Relaxed structures: Pnma SrNbO3(100) on Immm Nb3B4(001)

2 cells of SrNbO3(100) on 9 of Nb3B4(001), with [011] along [010]; the film is strained by +1.5% and +0.4% in the plane and −0.9% along its normal. The learned potential PET-MAD placed the film on the substrate, for up to three pairs of terminations. DFT then relaxed up to 6 Å on each side of the interface, with the rest of the substrate held and the rest of the film rigid, and the same atoms of each slab alone.

The interface (72 B, 74 Nb, 60 O and 20 Sr atoms), relaxed in r2SCAN+rVV10:
226
Lattice="0 9.8947 0 -9.4232 -3.2982 0 0 0 43.2" pbc="T T F"
Nb -6.284 -1.65 7.547
Nb -6.284 1.648 7.547
Nb -3.143 1.648 7.547
Nb -0.002 1.648 7.547
Nb -6.284 4.947 7.547
Nb -3.143 4.946 7.547
Nb -0.002 4.947 7.547
Nb -3.143 8.245 7.547
Nb -0.002 8.245 7.547
B -7.854 -0.004 8.253
B -4.713 -0.004 8.253
B -1.572 -0.004 8.253
B -7.854 3.294 8.253
B -4.713 3.294 8.253
B -1.572 3.294 8.253
B -7.854 6.593 8.253
B -4.713 6.593 8.253
B -1.572 6.593 8.253
B -6.285 -0.002 9.193
B -3.143 -0.002 9.193
B -0.002 -0.002 9.193
B -6.285 3.297 9.193
B -3.143 3.297 9.193
B -0.002 3.297 9.193
B -6.285 6.595 9.193
B -3.143 6.595 9.193
B -0.002 6.595 9.193
Nb -7.856 -1.65 10.095
Nb -4.715 -1.65 10.095
Nb -7.856 1.648 10.095
Nb -4.715 1.648 10.095
Nb -1.573 1.648 10.095
Nb -7.856 4.946 10.095
Nb -4.715 4.946 10.095
Nb -1.573 4.946 10.095
Nb -1.573 8.244 10.095
B -6.285 -0.001 10.996
B -3.144 -0.001 10.996
B -0.003 -0.001 10.996
B -6.285 3.297 10.996
B -3.144 3.297 10.996
B -0.003 3.297 10.996
B -6.285 6.596 10.996
B -3.144 6.596 10.996
B -0.003 6.596 10.996
B -7.854 0 11.949
B -4.713 0 11.949
B -1.572 0 11.949
B -7.854 3.299 11.949
B -4.713 3.299 11.949
B -1.572 3.299 11.949
B -7.854 6.597 11.949
B -4.713 6.597 11.949
B -1.572 6.597 11.949
Nb -6.282 -1.649 12.681
Nb -6.282 1.649 12.681
Nb -3.141 1.649 12.681
Nb 0 1.649 12.681
Nb -6.282 4.947 12.681
Nb -3.141 4.947 12.681
Nb 0 4.947 12.681
Nb -3.141 8.245 12.681
Nb 0 8.245 12.681
Nb -7.853 0 14.509
Nb -4.712 0 14.509
Nb -1.57 0 14.509
Nb -7.853 3.298 14.509
Nb -4.712 3.298 14.509
Nb -1.57 3.298 14.509
Nb -7.853 6.596 14.509
Nb -4.712 6.596 14.509
Nb -1.57 6.596 14.509
B -6.282 -1.65 15.253
B -9.421 -1.645 15.262
B -6.284 1.65 15.258
B -3.141 1.654 15.251
B -6.282 4.947 15.256
B -3.143 4.946 15.263
B 0.001 4.945 15.252
B -3.142 8.243 15.254
B -0.001 8.245 15.256
B -7.849 -1.648 16.219
B -7.855 1.65 16.213
B -4.712 1.654 16.207
B -1.569 1.655 16.215
B -7.854 4.945 16.211
B -4.715 4.947 16.222
B -1.567 4.944 16.22
B -4.712 8.243 16.21
B -1.572 8.243 16.206
Nb -9.414 0.01 17.133
Nb -6.279 -0.002 17.112
Nb -3.138 0.012 17.106
Nb -0.004 0.004 17.114
Nb -6.289 3.3 17.115
Nb -3.144 3.298 17.127
Nb -6.283 6.59 17.138
Nb -3.14 6.591 17.121
Nb -0.005 6.582 17.113
B -7.855 1.647 18.027
B -4.713 1.665 18.011
B -1.561 1.661 18.048
B -7.867 4.935 18.029
B -4.701 8.238 18.031
B -1.574 8.246 18.024
B -7.844 -1.643 18.052
B -4.723 4.947 18.057
B -1.578 4.947 18.053
B -6.287 1.646 18.933
B -0.008 8.224 18.931
B -3.143 8.254 18.931
B -6.248 -1.661 19.006
B -3.125 1.665 18.998
B 0 1.678 18.98
B -6.319 4.947 19.019
B -3.147 4.934 18.985
B -0.008 4.943 19.036
Nb -7.813 0.004 19.724
Nb -4.67 0.027 19.695
Nb -1.579 0.02 19.666
Nb -7.889 3.276 19.742
Nb -4.745 3.276 19.729
Nb -7.876 6.582 19.674
Nb -4.739 6.579 19.73
Nb -1.568 6.578 19.682
Nb -1.563 3.308 19.752
Nb -5.916 -1.484 21.538
Nb -3.205 1.75 21.478
Nb -6.585 4.895 21.53
Nb -0.032 4.962 21.541
O -4.513 0.114 21.78
O -8.014 3.271 21.809
O -5.288 6.497 21.846
O -1.546 3.306 21.865
Sr -9.158 -1.721 22.28
Sr -3.372 5.02 22.358
O -3.708 2.412 23.42
O -6.278 -1.088 23.5
O -1.23 5.757 23.461
O -8.32 5.915 23.534
O -5.873 4.29 23.625
O -8.546 0.693 23.675
O -1.396 0.804 23.909
O -3.668 7.322 23.876
Sr -3.795 -0.098 24.313
Sr -8.315 3.34 24.296
Sr -6.022 6.596 24.741
Nb -7.248 -0.048 24.824
Nb -4.799 3.193 24.806
Sr -1.37 3.215 24.799
O -6.071 1.613 24.887
Nb -2.337 6.521 24.868
Nb -0.08 9.77 24.889
O -3.419 4.732 24.966
O -8.359 -1.732 25.085
O -1.185 8.123 25.064
O -5.733 -0.939 26.156
O -3.537 2.173 26.162
O -8.186 5.497 26.207
O -1.006 5.603 26.203
O -8.127 0.529 26.529
O -5.714 3.965 26.46
O -0.97 0.62 26.611
O -3.399 7.077 26.569
Sr -5.913 1.519 27.629
Sr -1.202 8.116 27.629
Sr -8.267 -1.784 27.734
O -3.408 -0.24 27.698
Nb -2.378 1.517 27.683
O -8.12 3.058 27.698
O -1.348 3.27 27.668
Nb -7.089 4.815 27.683
Sr -3.555 4.812 27.734
Nb -0.021 4.814 27.683
O -6.059 6.568 27.668
Nb -4.733 8.113 27.683
O -5.95 -0.778 28.952
O -3.742 2.312 28.951
O -8.454 5.61 28.951
O -1.239 5.818 28.952
O -8.454 0.663 29.228
O -1.237 0.872 29.226
O -5.948 4.17 29.226
O -3.742 7.259 29.228
O -8.106 -1.899 30.349
O -3.394 4.697 30.349
Sr -3.601 -0.105 30.444
Sr -8.313 3.193 30.444
Nb -7.109 -0.156 30.499
Nb -4.717 3.192 30.499
Nb -2.398 6.44 30.499
Nb -0.005 9.789 30.499
O -6.052 1.616 30.592
Sr -1.197 3.164 30.56
Sr -5.908 6.463 30.56
O -1.34 8.212 30.592
O -5.71 -1.044 31.676
O -3.403 2.174 31.675
O -8.114 5.472 31.675
O -0.998 5.552 31.676
O -8.293 0.337 32.049
O -3.582 6.934 32.049
O -0.878 0.828 32.052
O -5.589 4.126 32.052
O -3.401 -0.249 33.019
O -8.113 3.05 33.019
Sr -6.006 1.594 33.312
Nb -2.381 1.559 33.342
O -1.394 3.306 33.346
Nb -0.048 4.817 33.34
Nb -7.093 4.858 33.342
O -6.105 6.604 33.346
Nb -4.76 8.115 33.34
Sr -1.295 8.19 33.312
Sr -8.348 -1.707 33.792
Sr -3.636 4.889 33.792
O -5.743 -0.628 34.482
O -3.801 2.096 34.477
O -8.513 5.394 34.477
O -1.032 5.969 34.482
O -1.473 0.606 34.714
O -8.302 0.932 34.72
O -6.185 3.904 34.714
O -3.59 7.528 34.72
Sr -3.636 -0.078 35.687
Sr -8.347 3.22 35.687

The strained slab of Pnma SrNbO3(100) alone (20 Nb, 60 O and 20 Sr atoms), relaxed in r2SCAN+rVV10:
100
Lattice="0 9.8947 0 -9.4232 -3.2982 0 0 0 26.88" pbc="T T F"
Sr -8.962 -1.278 6.703
Sr -4.25 5.319 6.703
O -1.667 3.49 6.925
O -6.378 6.789 6.925
O -6.84 -0.28 7.13
O -3.976 0.173 7.109
O -4.488 2.991 7.136
O -8.687 3.472 7.109
O -9.2 6.29 7.136
O -2.129 6.317 7.13
Nb -5.269 -1.316 7.168
Nb -2.973 1.877 7.159
Nb -7.684 5.176 7.159
Nb -0.557 5.28 7.168
O -8.773 0.883 8.279
O -1.547 1.094 8.28
O -6.258 4.392 8.28
O -4.061 7.479 8.279
O -8.234 -1.803 9.205
Nb -7.055 -0.115 9.172
Nb -4.739 3.14 9.178
O -3.522 4.794 9.205
Nb -2.343 6.482 9.172
Nb -0.027 9.737 9.178
O -5.978 1.576 9.334
O -1.267 8.172 9.334
Sr -3.436 -0.215 9.544
Sr -8.148 3.083 9.544
Sr -1.252 3.207 9.598
Sr -5.963 6.505 9.598
O -5.785 -0.936 10.632
O -3.525 2.23 10.634
O -8.237 5.528 10.634
O -1.074 5.66 10.632
O -8.148 0.523 10.924
O -0.993 0.648 10.923
O -5.705 3.946 10.923
O -3.436 7.119 10.924
Sr -5.914 1.526 12.099
O -1.348 3.276 12.137
O -6.06 6.574 12.137
Sr -1.203 8.123 12.099
Sr -8.268 -1.777 12.203
O -3.409 -0.234 12.167
Nb -2.378 1.524 12.152
O -8.12 3.065 12.167
Nb -7.09 4.822 12.152
Sr -3.556 4.819 12.203
Nb -0.022 4.821 12.152
Nb -4.734 8.12 12.152
O -5.951 -0.772 13.421
O -3.743 2.319 13.42
O -8.454 5.617 13.42
O -1.239 5.825 13.421
O -8.454 0.669 13.697
O -1.237 0.878 13.695
O -5.949 4.177 13.695
O -3.743 7.266 13.697
O -8.106 -1.892 14.818
O -3.395 4.704 14.818
Sr -3.602 -0.099 14.913
Sr -8.314 3.2 14.913
Nb -7.11 -0.15 14.968
Nb -4.718 3.199 14.969
Sr -1.197 3.171 15.03
Nb -2.398 6.447 14.968
Sr -5.909 6.469 15.03
Nb -0.006 9.796 14.969
O -6.052 1.622 15.062
O -1.341 8.219 15.062
O -5.711 -1.038 16.145
O -3.403 2.181 16.145
O -8.115 5.479 16.145
O -0.999 5.559 16.145
O -8.294 0.344 16.518
O -0.878 0.835 16.521
O -5.59 4.133 16.521
O -3.582 6.94 16.518
O -3.402 -0.242 17.488
O -8.113 3.056 17.488
Sr -6.007 1.601 17.781
Nb -2.382 1.566 17.811
O -1.394 3.312 17.816
Nb -0.049 4.824 17.809
Nb -7.093 4.864 17.811
O -6.106 6.611 17.816
Nb -4.76 8.122 17.809
Sr -1.295 8.197 17.781
Sr -8.349 -1.7 18.261
Sr -3.637 4.896 18.261
O -3.802 2.103 18.947
O -8.514 5.401 18.947
O -5.744 -0.621 18.951
O -1.032 5.976 18.951
O -1.474 0.612 19.183
O -8.302 0.938 19.189
O -6.186 3.91 19.183
O -3.591 7.535 19.189
Sr -3.636 -0.071 20.156
Sr -8.348 3.227 20.156

The interface (72 B, 74 Nb, 60 O and 20 Sr atoms), relaxed in r2SCAN+rVV10:
226
Lattice="0 9.8947 0 -9.4232 -3.2982 0 0 0 40.32" pbc="T T F"
Nb -6.284 -1.65 6.643
Nb -6.284 1.648 6.643
Nb -3.143 1.648 6.643
Nb -0.002 1.648 6.643
Nb -6.284 4.947 6.643
Nb -3.143 4.946 6.643
Nb -0.002 4.947 6.643
Nb -3.143 8.245 6.643
Nb -0.002 8.245 6.643
B -7.854 -0.004 7.348
B -4.713 -0.004 7.348
B -1.572 -0.004 7.348
B -7.854 3.294 7.348
B -4.713 3.294 7.348
B -1.572 3.294 7.348
B -7.854 6.593 7.348
B -4.713 6.593 7.348
B -1.572 6.593 7.348
B -6.285 -0.002 8.289
B -3.143 -0.002 8.289
B -0.002 -0.002 8.289
B -6.285 3.297 8.289
B -3.143 3.297 8.289
B -0.002 3.297 8.289
B -6.285 6.595 8.289
B -3.143 6.595 8.289
B -0.002 6.595 8.289
Nb -7.856 -1.65 9.19
Nb -4.715 -1.65 9.19
Nb -7.856 1.648 9.19
Nb -4.715 1.648 9.19
Nb -1.573 1.648 9.19
Nb -7.856 4.946 9.19
Nb -4.715 4.946 9.19
Nb -1.573 4.946 9.19
Nb -1.573 8.244 9.19
B -6.285 -0.001 10.091
B -3.144 -0.001 10.091
B -0.003 -0.001 10.091
B -6.285 3.297 10.091
B -3.144 3.297 10.091
B -0.003 3.297 10.091
B -6.285 6.596 10.091
B -3.144 6.596 10.091
B -0.003 6.596 10.091
B -7.854 0 11.044
B -4.713 0 11.044
B -1.572 0 11.044
B -7.854 3.299 11.044
B -4.713 3.299 11.044
B -1.572 3.299 11.044
B -7.854 6.597 11.044
B -4.713 6.597 11.044
B -1.572 6.597 11.044
Nb -6.282 -1.649 11.777
Nb -6.282 1.649 11.777
Nb -3.141 1.649 11.777
Nb 0 1.649 11.777
Nb -6.282 4.947 11.777
Nb -3.141 4.947 11.777
Nb 0 4.947 11.777
Nb -3.141 8.245 11.777
Nb 0 8.245 11.777
Nb -7.853 0 13.605
Nb -4.712 0 13.605
Nb -1.57 0 13.605
Nb -7.853 3.298 13.605
Nb -4.712 3.298 13.605
Nb -1.57 3.298 13.605
Nb -7.853 6.596 13.605
Nb -4.712 6.596 13.605
Nb -1.57 6.596 13.605
B -6.281 -1.655 14.343
B -9.422 -1.65 14.348
B -3.143 1.657 14.348
B 0.001 8.239 14.346
B -6.28 1.654 14.353
B -6.282 4.944 14.36
B -3.14 4.947 14.359
B 0.001 4.954 14.358
B -3.14 8.241 14.352
B -7.849 -1.654 15.293
B -7.853 1.657 15.302
B -4.71 1.657 15.303
B -1.575 1.655 15.291
B -7.851 4.941 15.317
B -4.706 4.943 15.322
B -1.57 4.951 15.317
B -4.711 8.241 15.3
B -1.57 8.238 15.31
Nb -6.282 -0.002 16.19
Nb -3.157 0.007 16.205
Nb -6.272 3.297 16.236
Nb -3.141 3.312 16.218
Nb 0.001 3.305 16.212
Nb -9.421 6.573 16.199
Nb -6.286 6.589 16.216
Nb -3.135 6.582 16.231
Nb 0 6.613 16.224
B -7.846 -1.674 17.116
B -4.724 -1.631 17.127
B -7.839 1.668 17.137
B -4.701 1.657 17.147
B -1.578 1.66 17.095
B -1.582 8.23 17.143
B -4.7 4.94 17.175
B -7.853 4.963 17.175
B -1.561 4.954 17.165
B -6.286 -1.665 18.02
B -6.284 1.628 18
B -0.006 1.571 17.961
B -9.387 1.711 18.048
B -3.128 1.67 18.047
B -6.265 4.937 18.101
B -3.172 8.239 18.061
B 0 8.256 18.139
B -3.111 4.946 18.152
Nb -1.627 -0.007 18.725
Nb -7.911 -0.077 18.79
Nb -4.808 0.063 18.832
Nb -7.803 3.304 18.843
Nb -1.429 3.32 18.804
Nb -4.723 6.6 18.785
Nb -4.59 3.244 18.908
Nb -7.899 6.614 18.888
Nb -1.528 6.582 18.882
O -9.28 -0.307 20.407
O -1.678 -0.261 20.706
O -7.1 2.87 20.688
O -4.525 6.291 20.726
Nb -0.232 8.335 20.793
Nb -3.017 5.022 20.868
O -4.41 3.361 21.043
O -8.348 6.692 20.999
O -1.73 6.759 21.029
Nb -5.647 1.598 21.21
Nb -7.666 -1.263 21.274
Sr -9.129 1.816 21.596
Sr -2.05 1.884 21.623
Sr -6.38 5.049 21.639
Sr -3.754 8.412 21.591
O -7.072 0.487 22.041
O -1.916 4.285 22.541
O -4.296 0.902 22.647
O -8.84 4.279 22.557
O -6.35 -2.157 22.665
O -9.151 -0.928 23.021
O -6.374 2.878 23.221
O -4.227 5.864 23.22
O -1.877 9.232 23.237
Sr -1.964 6.825 24.124
Sr -9.082 -3.132 24.205
O -8.95 1.842 24.213
Nb -0.824 3.526 24.221
Nb -7.841 3.569 24.216
Nb -5.509 6.892 24.225
Sr -6.668 0.278 24.331
Nb -3.173 0.284 24.277
O -2.191 2.025 24.306
Sr -4.275 3.61 24.295
O -6.877 5.392 24.283
O -4.25 -1.443 24.38
O -9.26 4.374 25.508
O -2.03 4.577 25.506
O -6.753 -2.005 25.555
O -4.545 1.09 25.571
O -9.278 -0.551 25.83
O -2.061 -0.342 25.827
O -6.772 2.956 25.827
O -4.566 6.045 25.83
Sr -4.378 -1.348 27.046
Sr -9.09 1.95 27.046
O -8.943 -3.104 27.085
Nb -7.913 -1.347 27.098
O -6.883 0.407 27.112
Nb -5.558 1.952 27.098
Sr -2.026 1.956 27.15
O -4.231 3.493 27.085
Nb -3.201 5.25 27.098
Sr -6.738 5.255 27.15
O -2.172 7.003 27.112
Nb -0.846 8.548 27.098
O -6.548 -2.144 28.365
O -4.344 0.946 28.369
O -9.056 4.244 28.369
O -1.837 4.453 28.365
O -9.054 -0.703 28.641
O -1.84 -0.495 28.642
O -6.552 2.804 28.642
O -4.342 5.893 28.641
Sr -6.767 0.328 29.807
Sr -2.056 6.924 29.807
O -4.243 -1.446 29.941
Nb -3.206 0.309 29.92
O -8.955 1.852 29.941
O -2.162 2.05 29.911
Nb -7.918 3.607 29.92
Nb -0.851 3.602 29.919
O -6.873 5.348 29.911
Nb -5.563 6.901 29.919
Sr -9.11 -2.989 29.959
Sr -4.399 3.608 29.959
O -6.9 -1.903 31.022
O -4.686 1.19 31.023
O -9.398 4.489 31.023
O -2.188 4.693 31.022
O -9.365 -0.482 31.564
O -2.163 -0.3 31.557
O -6.874 2.998 31.557
O -4.653 6.114 31.564
O -9 -3.066 32.618
O -4.289 3.531 32.618
Nb -7.78 -1.425 32.7
Sr -4.337 -1.396 32.675
O -6.922 0.425 32.712
Nb -5.45 1.841 32.706
Sr -9.049 1.902 32.675
Nb -3.069 5.171 32.7
O -2.21 7.021 32.712
Nb -0.739 8.437 32.706
Sr -2.046 1.942 32.833
Sr -6.757 5.241 32.833
O -6.506 -2.268 33.727
O -4.236 0.914 33.731
O -8.947 4.212 33.731
O -1.795 4.328 33.727

The strained slab of Pnma SrNbO3(100) alone (20 Nb, 60 O and 20 Sr atoms), relaxed in r2SCAN+rVV10:
100
Lattice="0 9.8947 0 -9.4232 -3.2982 0 0 0 26.88" pbc="T T F"
O -9.295 -0.377 6.845
O -2.207 -0.345 6.85
O -4.58 6.211 6.847
O -6.91 2.957 6.851
Sr -4.422 -1.285 7.7
Sr -9.128 2.019 7.703
O -8.93 -3.108 7.849
Nb -7.993 -1.239 7.812
Sr -2.057 2.017 7.783
Nb -5.625 2.07 7.819
Sr -6.782 5.328 7.767
Nb -3.281 5.351 7.819
Nb -0.918 8.666 7.816
O -6.657 0.253 7.853
O -4.207 3.483 7.857
O -1.943 6.847 7.855
O -6.475 -2.253 9.025
O -4.201 0.931 9.025
O -8.91 4.236 9.027
O -1.76 4.344 9.024
O -8.853 -0.802 9.529
O -6.425 2.596 9.534
O -4.138 5.799 9.53
O -1.713 9.194 9.533
O -4.228 -1.465 10.615
Sr -6.66 0.239 10.568
Nb -3.145 0.254 10.594
O -8.939 1.833 10.613
O -2.072 1.977 10.557
Nb -0.789 3.548 10.594
Nb -7.855 3.554 10.593
O -6.781 5.274 10.558
Nb -5.502 6.846 10.594
Sr -1.946 6.839 10.569
Sr -9.014 -3.064 10.672
Sr -4.305 3.535 10.677
O -6.739 -2.058 11.891
O -4.5 1.076 11.891
O -9.211 4.373 11.891
O -2.027 4.538 11.891
O -9.239 -0.586 12.174
O -2.022 -0.377 12.172
O -6.734 2.921 12.172
O -4.527 6.011 12.174
Nb -7.874 -1.381 13.442
Sr -4.34 -1.382 13.391
Sr -9.052 1.916 13.391
Nb -5.519 1.917 13.443
O -4.193 3.458 13.429
Nb -3.163 5.215 13.442
O -8.905 6.757 13.429
Nb -0.808 8.514 13.443
O -6.845 0.372 13.457
Sr -1.987 1.922 13.494
Sr -6.699 5.22 13.494
O -2.133 6.969 13.457
O -6.51 -2.178 14.71
O -4.305 0.912 14.713
O -9.017 4.21 14.713
O -1.798 4.418 14.71
O -9.015 -0.738 14.986
O -1.801 -0.529 14.987
O -6.513 2.769 14.987
O -4.303 5.859 14.986
Sr -6.729 0.293 16.152
Sr -2.017 6.89 16.152
Sr -9.072 -3.023 16.303
Nb -3.168 0.275 16.265
O -8.916 1.818 16.286
O -2.123 2.015 16.256
Nb -7.879 3.573 16.265
Sr -4.36 3.573 16.303
Nb -0.812 3.568 16.264
O -6.835 5.314 16.256
Nb -5.524 6.866 16.264
O -4.205 8.415 16.286
O -6.861 -1.938 17.366
O -4.647 1.156 17.367
O -9.359 4.455 17.367
O -2.15 4.659 17.366
O -9.326 -0.516 17.909
O -2.124 -0.334 17.902
O -6.836 2.964 17.902
O -4.614 6.08 17.909
O -8.962 -3.1 18.963
Nb -7.742 -1.46 19.045
Sr -4.299 -1.43 19.02
Sr -9.01 1.868 19.02
O -4.25 3.496 18.963
Nb -3.03 5.137 19.045
O -6.883 0.391 19.056
Nb -5.412 1.807 19.051
O -2.172 6.987 19.056
Nb -0.7 8.403 19.051
Sr -2.007 1.908 19.177
Sr -6.719 5.206 19.177
O -4.197 0.88 20.076
O -8.909 4.178 20.076
O -1.756 4.294 20.072
O -6.468 7.592 20.072
